Relaxed crystal structures

CaIr5 (P6/mmm), relaxed in r2SCAN:
{"group": "P6/mmm", "cell": {"a": 5.282, "c": 4.289}, "sites": [["Ca", "1a", 0, 0, 0], ["Ir", "2c", "1/3", "2/3", 0], ["Ir", "3g", 0.5, 0, 0.5]]}

CaPb5 (Cmmm), relaxed in r2SCAN:
{"group": "Cmmm", "cell": {"a": 4.951, "b": 15.295, "c": 4.826}, "sites": [["Ca", "2a", 0, 0, 0], ["Pb", "2c", 0.5, 0, 0.5], ["Pb", "4i", 0, 0.3345, 0], ["Pb", "4j", 0, 0.1661, 0.5]]}

CaPb5 (P4/mmm), relaxed in r2SCAN:
{"group": "P4/mmm", "cell": {"a": 4.92, "c": 15.022}, "sites": [["Ca", "2g", 0, 0, 0.3431], ["Pb", "1a", 0, 0, 0], ["Pb", "1c", 0.5, 0.5, 0], ["Pb", "4i", 0, 0.5, 0.1702], ["Pb", "2h", 0.5, 0.5, 0.3326], ["Pb", "2e", 0, 0.5, 0.5]]}

CaLa5 (P-3m1), relaxed in r2SCAN:
{"group": "P-3m1", "cell": {"a": 3.81, "c": 18.786}, "sites": [["Ca", "1a", 0, 0, 0], ["La", "2d", "1/3", "2/3", 0.1751], ["La", "2d", "1/3", "2/3", 0.6652], ["La", "1b", 0, 0, 0.5]]}

CaLa5 (C2/m), relaxed in r2SCAN:
{"group": "C2/m", "cell": {"a": 6.526, "b": 11.363, "c": 6.505, "beta": 109.95}, "sites": [["Ca", "2a", 0, 0, 0], ["La", "4g", 0, 0.3282, 0], ["La", "2d", 0, 0.5, 0.5], ["La", "4h", 0, 0.1797, 0.5]]}

CaLa5 (C2/m), relaxed in r2SCAN:
{"group": "C2/m", "cell": {"a": 16.603, "b": 3.797, "c": 7.661, "beta": 103.5}, "sites": [["Ca", "2a", 0, 0, 0], ["La", "2c", 0, 0, 0.5], ["La", "4i", 0.6689, 0, 0.3414], ["La", "4i", 0.673, 0, 0.829]]}

CaPb5 (P-3m1), relaxed in r2SCAN:
{"group": "P-3m1", "cell": {"a": 6.98, "c": 8.619}, "sites": [["Ca", "2d", "1/3", "2/3", 0.328], ["Pb", "1a", 0, 0, 0], ["Pb", "3e", 0.5, 0, 0], ["Pb", "6i", 0.8345, 0.1655, 0.3343]]}

CaBi5 (P-3m1), relaxed in r2SCAN:
{"group": "P-3m1", "cell": {"a": 7.025, "c": 8.698}, "sites": [["Ca", "2d", "1/3", "2/3", 0.3243], ["Bi", "1a", 0, 0, 0], ["Bi", "3e", 0.5, 0, 0], ["Bi", "6i", 0.8314, 0.1686, 0.3392]]}

CaPb5 (Cmmm), relaxed in r2SCAN:
{"group": "Cmmm", "cell": {"a": 7.015, "b": 21.078, "c": 4.93}, "sites": [["Ca", "4i", 0, 0.332, 0], ["Pb", "2a", 0, 0, 0], ["Pb", "2b", 0.5, 0, 0], ["Pb", "4i", 0, 0.1665, 0], ["Pb", "8q", 0.2489, 0.0832, 0.5], ["Pb", "4f", 0.25, 0.25, 0.5]]}

CaSn5 (P-3m1), relaxed in r2SCAN:
{"group": "P-3m1", "cell": {"a": 6.706, "c": 8.313}, "sites": [["Ca", "2d", "1/3", "2/3", 0.3361], ["Sn", "1a", 0, 0, 0], ["Sn", "3e", 0.5, 0, 0], ["Sn", "6i", 0.8388, 0.1612, 0.3303]]}
